Relaxed structures from a DFT study of interstitial S inside the layer in free-standing monolayer MoS2 (2H) under 2% biaxial tension

They can include metastable forms and reference structures, such as a clean host or a free molecule. Learned potentials proposed many of the starting structures, and made any amorphous part.

A slab (Mo36S73, charge +2), relaxed in HSE06:
109
Lattice="19.28 0 0 -9.64 16.697 0 0 0 19" pbc="T T F"
S -1.607 4.82 7.903
S -7.875 15.678 7.903
S 4.662 15.678 7.903
S 0.099 1.912 7.964
S 3.261 1.854 7.976
S 6.445 1.859 7.974
S 9.623 1.859 7.973
S 12.806 1.854 7.976
S 15.969 1.912 7.964
S 4.835 4.647 7.978
S 8.034 4.644 7.975
S 11.232 4.647 7.977
S 1.629 4.68 7.977
S 14.438 4.68 7.976
S 3.226 7.434 7.974
S 6.432 7.418 7.975
S 9.635 7.418 7.976
S 12.842 7.434 7.974
S -3.227 7.476 7.972
S 0.014 7.477 7.972
S -4.815 10.207 7.972
S -1.606 10.22 7.973
S 1.602 10.207 7.972
S 4.815 10.187 7.974
S 8.034 10.187 7.978
S 11.253 10.187 7.974
S -6.385 12.947 7.972
S 3.172 12.947 7.972
S 6.402 12.946 7.977
S 9.665 12.946 7.976
S -3.199 12.978 7.972
S -0.014 12.978 7.972
S 8.034 15.655 7.964
S -4.765 15.753 7.972
S -1.606 15.763 7.972
S 1.552 15.753 7.972
Mo 6.451 0.001 9.507
Mo 9.617 0.001 9.507
S 17.674 0.927 9.489
Mo 1.68 2.824 9.499
Mo 4.848 2.785 9.505
Mo 8.034 2.79 9.508
Mo 11.219 2.785 9.505
Mo 14.388 2.825 9.499
Mo -1.606 3.114 9.496
Mo -3.214 5.635 9.502
Mo 0.002 5.636 9.502
Mo 3.229 5.588 9.505
Mo 6.434 5.57 9.508
Mo 9.633 5.57 9.508
Mo 12.838 5.588 9.505
Mo 4.827 8.345 9.508
Mo 8.034 8.34 9.508
Mo 11.24 8.345 9.508
Mo -4.832 8.368 9.507
Mo -1.606 8.382 9.507
Mo 1.619 8.368 9.507
Mo -6.415 11.11 9.507
Mo -3.209 11.133 9.509
Mo -0.004 11.133 9.509
Mo 3.202 11.11 9.507
Mo 6.415 11.106 9.505
Mo 9.652 11.106 9.505
Mo 8.034 13.83 9.499
Mo -7.973 13.878 9.502
Mo -4.791 13.897 9.507
Mo -1.606 13.91 9.509
Mo 1.578 13.897 9.507
Mo 4.76 13.878 9.502
Mo -9.352 16.531 9.496
Mo 6.14 16.531 9.496
Mo -6.365 16.663 9.502
Mo 3.152 16.663 9.502
S 0.095 1.91 11.026
S 3.256 1.854 11.028
S 6.442 1.859 11.04
S 9.625 1.859 11.04
S 12.811 1.854 11.028
S 15.972 1.91 11.026
S 4.833 4.645 11.035
S 8.034 4.644 11.041
S 11.235 4.645 11.035
S 1.627 4.675 11.028
S 14.44 4.675 11.028
S 3.225 7.432 11.04
S 6.432 7.418 11.041
S 9.635 7.418 11.041
S 12.842 7.432 11.04
S -3.227 7.472 11.039
S 0.014 7.472 11.039
S -4.816 10.206 11.044
S -1.606 10.217 11.045
S 1.603 10.206 11.044
S 4.816 10.189 11.04
S 8.034 10.19 11.035
S 11.251 10.188 11.04
S -6.389 12.949 11.039
S 3.176 12.949 11.039
S -3.201 12.979 11.045
S -0.012 12.98 11.045
S 6.405 12.951 11.028
S 9.663 12.95 11.028
S 8.034 15.66 11.026
S -4.769 15.755 11.039
S -1.606 15.765 11.044
S 1.556 15.756 11.039
S -1.606 4.814 11.097
S -7.88 15.681 11.097
S 4.667 15.681 11.097

A slab (Mo36S73, charge +1, net moment 1 μB), relaxed in HSE06:
109
Lattice="19.28 0 0 -9.64 16.697 0 0 0 19" pbc="T T F"
S 3.234 1.846 7.927
S 12.834 1.846 7.927
S 6.436 1.853 7.87
S 9.631 1.853 7.87
S 4.823 4.64 7.879
S 8.034 4.64 7.861
S 11.244 4.64 7.879
S -1.607 4.723 7.918
S 1.609 4.66 7.927
S 14.458 4.66 7.927
S -3.217 7.445 7.896
S 0.004 7.444 7.896
S 3.216 7.43 7.87
S 6.429 7.42 7.861
S 9.638 7.42 7.861
S 12.851 7.43 7.87
S -4.814 10.207 7.869
S -1.607 10.211 7.871
S 1.601 10.207 7.869
S 4.814 10.197 7.871
S 8.033 10.2 7.88
S 11.253 10.197 7.87
S -6.408 12.972 7.896
S -3.207 12.983 7.871
S -0.006 12.983 7.871
S 3.195 12.972 7.896
S 6.409 12.974 7.927
S 9.658 12.973 7.927
S -7.959 15.726 7.918
S 4.746 15.727 7.918
S -4.798 15.76 7.896
S -1.606 15.763 7.869
S 1.585 15.76 7.896
S 0.039 1.877 8.093
S 16.029 1.877 8.094
S 8.034 15.725 8.093
Mo 4.857 2.783 9.416
Mo 8.034 2.787 9.396
Mo 11.211 2.783 9.416
Mo 3.232 5.597 9.416
Mo 6.435 5.57 9.394
Mo 9.633 5.57 9.394
Mo 12.835 5.597 9.416
Mo 4.824 8.346 9.396
Mo 8.034 8.339 9.394
Mo 11.243 8.346 9.396
Mo -4.83 8.37 9.407
Mo -1.607 8.382 9.418
Mo 1.617 8.37 9.407
Mo -6.413 11.112 9.407
Mo -3.208 11.134 9.402
Mo -0.005 11.134 9.402
Mo 3.2 11.112 9.407
Mo 6.409 11.099 9.416
Mo 9.658 11.099 9.416
Mo -4.791 13.897 9.418
Mo -1.607 13.908 9.402
Mo 1.578 13.897 9.418
Mo -3.19 16.695 9.407
Mo -0.023 16.695 9.407
Mo 1.708 2.841 9.487
Mo 14.359 2.841 9.487
Mo -3.213 5.634 9.464
Mo 0 5.634 9.464
Mo 8.034 13.797 9.487
Mo -7.974 13.88 9.464
Mo 4.761 13.88 9.464
Mo -6.367 16.663 9.464
Mo 3.154 16.663 9.464
Mo -1.606 3.095 9.606
Mo -9.369 16.541 9.606
Mo 6.157 16.541 9.606
S 17.674 0.927 10.062
S 6.457 1.857 10.938
S 9.61 1.857 10.938
S 8.034 4.645 10.923
S 4.847 4.654 10.933
S 11.22 4.653 10.933
S 3.23 7.446 10.938
S 6.433 7.417 10.924
S 9.634 7.417 10.924
S 12.837 7.446 10.938
S -4.812 10.208 10.939
S -1.607 10.226 10.942
S 1.599 10.208 10.939
S 4.807 10.177 10.938
S 8.034 10.172 10.934
S 11.26 10.177 10.938
S -3.194 12.975 10.942
S -0.019 12.975 10.942
S -1.606 15.76 10.939
S 3.311 1.859 10.979
S 12.757 1.859 10.979
S 1.659 4.72 10.979
S 14.408 4.72 10.979
S -3.231 7.498 10.96
S 0.018 7.498 10.959
S -6.369 12.932 10.96
S 3.156 12.932 10.96
S 6.382 12.9 10.979
S 9.685 12.9 10.979
S -4.744 15.746 10.959
S 1.531 15.746 10.96
S 0.261 2.005 11.139
S 15.807 2.006 11.139
S -1.606 4.88 11.102
S 8.034 15.468 11.139
S -7.823 15.648 11.102
S 4.611 15.648 11.102

A slab (Mo36S73, charge +1, net moment 1 μB), relaxed in HSE06:
109
Lattice="19.28 0 0 -9.64 16.697 0 0 0 19" pbc="T T F"
S 0.262 2.005 7.857
S 15.806 2.006 7.857
S -1.606 4.881 7.898
S 8.034 15.467 7.857
S -7.821 15.647 7.898
S 4.61 15.647 7.898
S 3.313 1.858 8.022
S 12.756 1.858 8.022
S 1.66 4.721 8.022
S 14.408 4.721 8.022
S -3.23 7.499 8.043
S 0.019 7.499 8.043
S -6.367 12.931 8.043
S 3.155 12.931 8.043
S 6.382 12.898 8.022
S 9.687 12.898 8.022
S -4.742 15.745 8.043
S 1.531 15.745 8.043
S 6.458 1.856 8.066
S 9.61 1.856 8.066
S 8.034 4.644 8.08
S 4.849 4.653 8.069
S 11.22 4.653 8.069
S 3.231 7.446 8.066
S 6.433 7.417 8.08
S 9.635 7.417 8.08
S 12.838 7.446 8.066
S -4.811 10.208 8.066
S -1.606 10.226 8.063
S 1.599 10.208 8.066
S 4.807 10.176 8.066
S 8.034 10.171 8.07
S 11.262 10.176 8.066
S -3.192 12.974 8.063
S -0.019 12.974 8.063
S -1.606 15.759 8.066
S 17.674 0.927 8.931
Mo -1.606 3.094 9.391
Mo -9.369 16.54 9.391
Mo 6.158 16.541 9.391
Mo 1.709 2.84 9.512
Mo 14.36 2.84 9.512
Mo -3.212 5.633 9.537
Mo 0.001 5.633 9.537
Mo 8.034 13.797 9.512
Mo -7.973 13.879 9.537
Mo 4.762 13.879 9.537
Mo -6.366 16.662 9.537
Mo 3.155 16.662 9.537
Mo 4.857 2.783 9.586
Mo 8.034 2.787 9.608
Mo 11.211 2.783 9.586
Mo 3.233 5.596 9.586
Mo 6.435 5.569 9.61
Mo 9.633 5.569 9.61
Mo 12.836 5.596 9.586
Mo 4.825 8.346 9.608
Mo 8.034 8.339 9.61
Mo 11.244 8.346 9.608
Mo -4.829 8.369 9.597
Mo -1.606 8.381 9.586
Mo 1.618 8.369 9.597
Mo -6.412 11.111 9.597
Mo -3.207 11.133 9.603
Mo -0.004 11.133 9.603
Mo 3.201 11.111 9.597
Mo 6.41 11.099 9.586
Mo 9.659 11.099 9.586
Mo -4.79 13.897 9.586
Mo -1.606 13.908 9.603
Mo 1.579 13.897 9.586
Mo -3.189 16.694 9.597
Mo -0.022 16.694 9.597
S 0.038 1.876 10.903
S 16.031 1.876 10.903
S 8.034 15.726 10.904
S 3.232 1.845 11.073
S 12.836 1.845 11.073
S 6.436 1.853 11.133
S 9.632 1.853 11.133
S 4.823 4.639 11.123
S 8.034 4.64 11.143
S 11.245 4.639 11.123
S -1.606 4.721 11.081
S 1.609 4.658 11.073
S 14.46 4.658 11.073
S -3.216 7.442 11.107
S 0.004 7.442 11.107
S 3.217 7.428 11.133
S 6.43 7.419 11.143
S 9.639 7.419 11.143
S 12.852 7.429 11.133
S -4.814 10.206 11.136
S -1.606 10.209 11.134
S 1.603 10.206 11.136
S 4.815 10.196 11.133
S 8.034 10.2 11.123
S 11.254 10.197 11.133
S -6.408 12.972 11.108
S -3.207 12.983 11.134
S -0.005 12.983 11.134
S 3.197 12.972 11.107
S 6.411 12.975 11.073
S 9.658 12.975 11.073
S -7.96 15.727 11.081
S 4.749 15.727 11.081
S -4.798 15.76 11.107
S -1.606 15.763 11.136
S 1.587 15.76 11.107

A slab (Mo36S73), relaxed in HSE06:
109
Lattice="19.28 0 0 -9.64 16.697 0 0 0 19" pbc="T T F"
S 6.432 1.838 7.824
S 9.636 1.838 7.825
S 4.813 4.634 7.828
S 8.034 4.634 7.798
S 11.255 4.634 7.829
S 3.202 7.433 7.824
S 6.423 7.423 7.798
S 9.644 7.423 7.798
S 12.866 7.433 7.825
S -4.809 10.21 7.84
S 1.596 10.209 7.84
S 4.803 10.208 7.824
S 8.034 10.212 7.829
S 11.264 10.208 7.825
S 0.001 12.987 7.85
S -1.607 15.757 7.84
S 3.216 1.829 7.918
S 12.852 1.829 7.918
S 1.585 4.653 7.918
S 14.482 4.653 7.919
S -3.204 7.414 7.891
S -0.01 7.414 7.89
S -1.607 10.203 7.85
S -6.427 12.998 7.891
S -3.214 12.987 7.85
S 3.214 12.998 7.89
S 6.403 12.998 7.918
S 9.664 12.998 7.919
S -4.831 15.764 7.891
S 1.617 15.764 7.89
S -1.607 4.631 8.001
S -8.04 15.773 8.001
S 4.826 15.773 8
S -0.015 1.846 8.238
S 16.084 1.846 8.239
S 8.034 15.788 8.238
Mo 8.034 2.784 9.34
Mo 6.436 5.57 9.328
Mo 9.632 5.571 9.329
Mo 4.821 8.348 9.34
Mo 8.034 8.339 9.329
Mo 11.246 8.348 9.341
Mo 4.866 2.781 9.374
Mo 11.202 2.781 9.375
Mo 3.235 5.606 9.374
Mo 12.832 5.606 9.375
Mo -4.827 8.369 9.378
Mo -1.607 8.378 9.405
Mo 1.614 8.369 9.377
Mo -6.412 11.115 9.378
Mo -3.208 11.134 9.377
Mo -0.005 11.134 9.377
Mo 3.199 11.115 9.377
Mo 6.403 11.093 9.374
Mo 9.664 11.092 9.375
Mo -4.794 13.899 9.405
Mo -1.607 13.908 9.377
Mo 1.581 13.899 9.405
Mo -3.192 16.693 9.377
Mo -0.021 16.693 9.377
Mo 1.744 2.862 9.497
Mo 14.323 2.862 9.497
Mo -3.211 5.623 9.485
Mo -0.002 5.623 9.485
Mo 8.033 13.756 9.497
Mo -7.982 13.887 9.485
Mo 4.769 13.887 9.484
Mo -6.378 16.666 9.485
Mo 3.165 16.666 9.485
Mo -1.606 3.052 9.768
Mo -9.407 16.563 9.768
Mo 6.194 16.562 9.768
S 17.674 0.928 10.631
S 6.468 1.863 10.893
S 9.599 1.863 10.893
S 8.034 4.649 10.857
S 4.861 4.662 10.878
S 11.206 4.661 10.879
S 6.436 7.415 10.857
S 9.631 7.416 10.858
S -3.236 7.509 10.95
S 0.024 7.509 10.949
S 3.241 7.452 10.893
S 12.827 7.453 10.894
S -4.813 10.207 10.908
S -1.606 10.23 10.919
S 1.601 10.207 10.907
S 4.806 10.164 10.893
S 8.033 10.156 10.879
S 11.261 10.165 10.894
S -6.362 12.922 10.95
S 3.149 12.922 10.949
S -3.191 12.974 10.919
S -0.022 12.973 10.919
S -4.732 15.746 10.949
S 1.519 15.745 10.949
S -1.607 15.762 10.907
S 3.354 1.879 10.972
S 12.713 1.878 10.973
S 1.698 4.747 10.972
S 14.37 4.748 10.973
S 6.377 12.853 10.973
S 9.69 12.853 10.973
S 0.386 2.077 11.201
S 15.682 2.078 11.202
S -1.606 4.907 11.162
S 8.033 15.325 11.202
S -7.8 15.635 11.163
S 4.587 15.634 11.162

A slab (Mo36S73, charge +2), relaxed in rev-vdW-DF2:
109
Lattice="19.4005 0 0 -9.7003 16.8013 0 0 0 19" pbc="T T F"
S 0.109 1.931 7.945
S 6.485 1.873 7.947
S 9.684 1.873 7.948
S 16.059 1.93 7.945
S 8.085 4.675 7.948
S -1.616 4.846 7.88
S -3.247 7.521 7.948
S 0.015 7.521 7.948
S 3.247 7.481 7.947
S 6.473 7.466 7.948
S 9.696 7.466 7.948
S 12.922 7.481 7.948
S -4.845 10.271 7.946
S -1.616 10.283 7.946
S 1.614 10.271 7.946
S 4.847 10.252 7.948
S 11.322 10.252 7.947
S -6.428 13.03 7.948
S 3.196 13.031 7.948
S -3.22 13.062 7.946
S -0.011 13.062 7.946
S 8.086 15.745 7.945
S -7.929 15.781 7.88
S 4.698 15.781 7.881
S -4.796 15.856 7.948
S -1.616 15.865 7.946
S 1.565 15.856 7.948
S 3.282 1.867 7.954
S 12.887 1.867 7.954
S 1.641 4.711 7.954
S 4.866 4.677 7.952
S 11.303 4.677 7.953
S 14.528 4.711 7.954
S 8.084 10.252 7.952
S 6.442 13.028 7.954
S 9.726 13.028 7.954
Mo 6.491 0.004 9.501
Mo 9.678 0.004 9.501
S 17.785 0.935 9.5
Mo 1.697 2.848 9.5
Mo 4.88 2.806 9.5
Mo 8.084 2.811 9.501
Mo 11.288 2.806 9.501
Mo 14.472 2.848 9.5
Mo -1.616 3.143 9.5
Mo 3.253 5.625 9.5
Mo 6.476 5.607 9.501
Mo 9.693 5.607 9.501
Mo 12.916 5.625 9.501
Mo -3.236 5.67 9.5
Mo 0.004 5.67 9.5
Mo -4.863 8.421 9.501
Mo -1.616 8.433 9.501
Mo 1.632 8.421 9.501
Mo 4.859 8.398 9.501
Mo 8.084 8.393 9.501
Mo 11.31 8.398 9.501
Mo -6.456 11.181 9.501
Mo -3.23 11.204 9.501
Mo -0.002 11.204 9.501
Mo 3.225 11.181 9.501
Mo 6.457 11.175 9.5
Mo 9.712 11.175 9.5
Mo 8.084 13.911 9.5
Mo -8.025 13.966 9.5
Mo -4.822 13.987 9.501
Mo -1.616 14 9.501
Mo 1.591 13.987 9.501
Mo 4.793 13.966 9.5
Mo -9.403 16.633 9.5
Mo 6.173 16.632 9.5
Mo -6.405 16.772 9.5
Mo 3.174 16.772 9.501
S 3.282 1.867 11.046
S 12.887 1.867 11.047
S 1.641 4.71 11.047
S 4.866 4.677 11.049
S 11.303 4.677 11.049
S 14.528 4.71 11.047
S 8.085 10.252 11.049
S 6.443 13.028 11.046
S 9.726 13.029 11.046
S 0.108 1.931 11.055
S 6.484 1.873 11.054
S 9.684 1.873 11.054
S 16.06 1.931 11.055
S 8.084 4.675 11.053
S -1.616 4.845 11.12
S -3.247 7.521 11.053
S 0.015 7.521 11.053
S 3.247 7.481 11.054
S 6.473 7.466 11.053
S 9.696 7.466 11.053
S 12.922 7.481 11.054
S -4.845 10.271 11.056
S -1.616 10.283 11.056
S 1.614 10.271 11.056
S 4.847 10.252 11.054
S 11.322 10.252 11.054
S -6.428 13.031 11.053
S 3.197 13.031 11.054
S -3.22 13.062 11.056
S -0.011 13.062 11.056
S 8.085 15.745 11.054
S -7.929 15.781 11.12
S 4.698 15.781 11.12
S -4.797 15.856 11.053
S -1.616 15.865 11.056
S 1.566 15.856 11.053

A slab (Mo36S73, charge +1, net moment 1 μB), relaxed in rev-vdW-DF2:
109
Lattice="19.4005 0 0 -9.7003 16.8013 0 0 0 19" pbc="T T F"
S 6.477 1.866 7.832
S 9.695 1.866 7.833
S 4.854 4.669 7.842
S 8.086 4.67 7.821
S 11.318 4.669 7.842
S 3.238 7.476 7.832
S 6.471 7.467 7.821
S 9.701 7.468 7.821
S 12.934 7.476 7.832
S -4.843 10.272 7.831
S -1.614 10.274 7.833
S 1.614 10.272 7.831
S 4.847 10.263 7.832
S 8.086 10.267 7.842
S 11.325 10.263 7.832
S -3.227 13.067 7.833
S -0.002 13.067 7.833
S -1.614 15.864 7.831
S 3.251 1.858 7.899
S 12.921 1.858 7.899
S -1.614 4.738 7.897
S 1.618 4.686 7.899
S 14.554 4.686 7.899
S -3.234 7.486 7.862
S 0.005 7.486 7.862
S -6.451 13.058 7.862
S 3.222 13.058 7.863
S 6.453 13.061 7.899
S 9.719 13.061 7.899
S -8.021 15.835 7.898
S 4.793 15.835 7.898
S -4.831 15.863 7.863
S 1.603 15.863 7.863
S 0.032 1.885 8.088
S 16.14 1.885 8.088
S 8.086 15.836 8.088
Mo 6.492 0.001 9.39
Mo 9.679 0.001 9.39
Mo 4.89 2.804 9.4
Mo 8.086 2.807 9.376
Mo 11.281 2.804 9.4
Mo 3.257 5.634 9.4
Mo 6.477 5.607 9.374
Mo 9.694 5.607 9.374
Mo 12.915 5.634 9.4
Mo -4.859 8.423 9.389
Mo -1.614 8.433 9.402
Mo 1.63 8.423 9.389
Mo 4.857 8.399 9.376
Mo 8.086 8.392 9.374
Mo 11.315 8.399 9.376
Mo -6.452 11.183 9.389
Mo -3.227 11.205 9.383
Mo -0.002 11.205 9.383
Mo 3.224 11.183 9.39
Mo 6.452 11.168 9.4
Mo 9.72 11.168 9.4
Mo -4.821 13.987 9.402
Mo -1.614 13.998 9.384
Mo 1.592 13.987 9.403
Mo 1.725 2.863 9.484
Mo 14.446 2.863 9.484
Mo -3.233 5.668 9.457
Mo 0.004 5.668 9.457
Mo 8.086 13.879 9.484
Mo -8.025 13.968 9.457
Mo 4.796 13.968 9.457
Mo -6.407 16.771 9.457
Mo 3.178 16.771 9.457
Mo -1.614 3.116 9.621
Mo -9.426 16.646 9.621
Mo 6.198 16.646 9.621
S 17.786 0.935 10.131
S 6.502 1.871 10.939
S 9.67 1.871 10.939
S 4.882 4.686 10.936
S 8.086 4.676 10.923
S 11.289 4.686 10.936
S 3.254 7.495 10.939
S 6.475 7.465 10.923
S 9.696 7.465 10.923
S 12.917 7.495 10.939
S 4.839 10.239 10.939
S 8.086 10.234 10.936
S 11.333 10.239 10.939
S -4.84 10.273 10.939
S -1.614 10.292 10.943
S 1.611 10.273 10.94
S -3.211 13.057 10.943
S -0.018 13.057 10.943
S -1.614 15.86 10.94
S 3.343 1.872 10.991
S 12.829 1.872 10.991
S 1.676 4.759 10.99
S 14.496 4.759 10.99
S -3.251 7.549 10.964
S 0.022 7.549 10.965
S -6.404 13.012 10.965
S 3.176 13.012 10.965
S 6.419 12.974 10.99
S 9.753 12.974 10.99
S -4.768 15.846 10.965
S 1.539 15.846 10.965
S -1.614 4.918 11.121
S -7.865 15.745 11.122
S 4.637 15.745 11.122
S 0.292 2.036 11.179
S 15.879 2.036 11.179
S 8.086 15.534 11.179

A slab (Mo36S73), relaxed in rev-vdW-DF2:
109
Lattice="19.4005 0 0 -9.7003 16.8013 0 0 0 19" pbc="T T F"
S 6.47 1.85 7.795
S 9.696 1.849 7.794
S 4.841 4.662 7.799
S 8.083 4.662 7.766
S 11.326 4.662 7.798
S 3.22 7.479 7.795
S 6.462 7.47 7.766
S 9.704 7.47 7.766
S 12.947 7.479 7.794
S -4.839 10.274 7.81
S -1.616 10.265 7.822
S 1.606 10.274 7.811
S 4.833 10.273 7.794
S 8.083 10.277 7.798
S 11.334 10.273 7.794
S -3.235 13.069 7.822
S 0.002 13.069 7.822
S -1.617 15.855 7.811
S 3.232 1.839 7.894
S 12.935 1.84 7.893
S 1.592 4.68 7.894
S 14.574 4.68 7.893
S -3.223 7.457 7.864
S -0.01 7.457 7.864
S -6.47 13.082 7.863
S 3.237 13.082 7.864
S 6.444 13.082 7.893
S 9.723 13.082 7.893
S -4.865 15.864 7.864
S 1.631 15.864 7.864
S -1.616 4.652 7.98
S -8.097 15.876 7.98
S 4.863 15.876 7.98
S -0.021 1.855 8.228
S 16.188 1.855 8.228
S 8.083 15.892 8.228
Mo 8.083 2.801 9.329
Mo 6.475 5.605 9.316
Mo 9.692 5.605 9.316
Mo 4.851 8.4 9.328
Mo 8.084 8.391 9.316
Mo 11.316 8.4 9.328
Mo 4.896 2.8 9.365
Mo 11.27 2.8 9.364
Mo 3.257 5.641 9.365
Mo 12.91 5.641 9.364
Mo -4.857 8.421 9.367
Mo -1.617 8.429 9.397
Mo 1.624 8.421 9.367
Mo -6.453 11.184 9.367
Mo -3.228 11.204 9.367
Mo -0.005 11.204 9.367
Mo 3.22 11.184 9.367
Mo 6.443 11.161 9.364
Mo 9.724 11.161 9.364
Mo -4.826 13.987 9.397
Mo -1.617 13.995 9.368
Mo 1.593 13.987 9.397
Mo -3.212 16.798 9.367
Mo -0.021 16.798 9.367
Mo 1.757 2.881 9.496
Mo 14.409 2.882 9.495
Mo -3.233 5.656 9.481
Mo 0 5.656 9.481
Mo 8.084 13.839 9.495
Mo -8.035 13.974 9.481
Mo 4.802 13.974 9.481
Mo -6.419 16.773 9.481
Mo 3.185 16.773 9.481
Mo -1.617 3.071 9.777
Mo -9.466 16.666 9.777
Mo 6.233 16.666 9.777
S 17.784 0.934 10.666
S 6.509 1.875 10.903
S 9.658 1.875 10.902
S 4.893 4.692 10.889
S 8.084 4.678 10.865
S 11.274 4.692 10.888
S 3.262 7.5 10.902
S 6.476 7.462 10.865
S 9.691 7.462 10.865
S 12.905 7.5 10.902
S 4.836 10.227 10.902
S 8.084 10.218 10.888
S 11.331 10.227 10.902
S -4.844 10.271 10.917
S -1.617 10.294 10.929
S 1.611 10.271 10.918
S -3.211 13.055 10.929
S -0.023 13.055 10.929
S -1.617 15.861 10.918
S 3.381 1.889 10.988
S 12.786 1.889 10.987
S 1.71 4.784 10.988
S 14.457 4.784 10.987
S -3.258 7.558 10.961
S 0.025 7.558 10.961
S 6.412 12.929 10.987
S 9.755 12.928 10.987
S -6.401 13.001 10.961
S 3.168 13.001 10.961
S -4.76 15.844 10.961
S 1.526 15.845 10.961
S 0.403 2.099 11.234
S 15.764 2.099 11.234
S -1.617 4.94 11.181
S 8.085 15.403 11.234
S -7.848 15.731 11.181
S 4.614 15.732 11.181
